LiAlTe2O8 (C2/m)

This crystal was derived from AgAlSe2O8 (C2/m; itself a constructed crystal) by replacing Ag by Li, then replacing Se by Te.

Our DFT code relaxed the cell in r2SCAN, with our DFT code's soft PAW datasets, plane waves to 500 eV, Gaussian smearing of 0.02 eV. That geometry also served for the hybrid HSE06 (VASP). A copy was also relaxed with PBEsol (our DFT code).

Computing times, on virtual CPUs of a shared AMD EPYC server
Method | k-points | One run
r2SCAN (our DFT code) | 6×6×4 | 45 s on 1 CPU
PBEsol (our DFT code) | 6×6×4 | 36 s on 1 CPU
r2SCAN+D3(BJ) (our DFT code) | 6×6×4 | 25 s on 1 CPU
MS-PBEl (VASP) | 6×6×4 | not given
r2SCANh (VASP) | 3×3×2 | not given
HSE06 (VASP) | 3×3×2 | not given
HSE06+BSE (VASP) | 8×8×5 | not given
One run is the wall time to compute the 12-atom cell from scratch, at fixed geometry with those k-points, plus any analysis of its bands, orbitals and charges, which differs between methods. The time of a method with +BSE in its name includes its semilocal bands and screening, but not the run whose gap it borrows.

A machine-learned potential finds that this structure, once disturbed, distorts and gains at least 6 meV per atom. Spin-orbit coupling is left out of the properties listed below, though the crystal holds Te.

data_LiAlTe2O8
_symmetry_space_group_name_H-M 'C2/m'
_symmetry_Int_Tables_number 12
_cell_length_a 8.441
_cell_length_b 5.539
_cell_length_c 6.411
_cell_angle_alpha 90
_cell_angle_beta 92.45
_cell_angle_gamma 90
loop_
_atom_site_label
_atom_site_fract_x
_atom_site_fract_y
_atom_site_fract_z
O1 0.2191 0 0.4824
O2 0.2377 0 0.0119
O3 0.0195 0.2407 0.7174
Al1 0 0 0.5
Te1 0.3445 0 0.2584
Li1 0 0 0

Band gap (eV): r2SCAN gives 2.10, HSE06 gives 3.28, PBEsol gives 1.41
Formation energy (eV/atom): r2SCAN gives −1.508, PBEsol gives −1.411
Volume per atom (Å³): r2SCAN gives 12.48, PBEsol gives 12.60
Mean static permittivity: r2SCAN gives 9.2, PBEsol gives 10.1
Bulk modulus (GPa): PBEsol gives 38
Harmonic-mean electron mass (m_e): r2SCAN gives 0.460, PBEsol gives 0.420

In r2SCAN the gap is direct; the valence edge is mainly O p. MS-PBEl in the program VASP disagrees on the volume per atom, giving 13.82 Å³. Excitons were added by the Bethe-Salpeter equation (HSE06+BSE, in VASP), on r2SCAN bands moved rigidly to the gap of HSE06. In tests, such excitons' binding energies lay 10 to 90% above those of published calculations. The ions are held still. In a polar crystal their screening weakens the real binding, at times severalfold if it is well under 1 eV. HSE06's gap is often 1 to 3 eV too narrow in a wide-gap crystal, and about 1 eV in a thin film, which puts the excitons too low by as much, and an index up to 15% too high. In HSE06+BSE, the lowest direct exciton's binding energy is 1.02 eV and the lowest bright exciton's energy is 2.25 eV. The binding energy counts from the smallest direct gap, and that exciton is bright.

At 0 K, r2SCAN finds no imaginary vibration at the zone centre.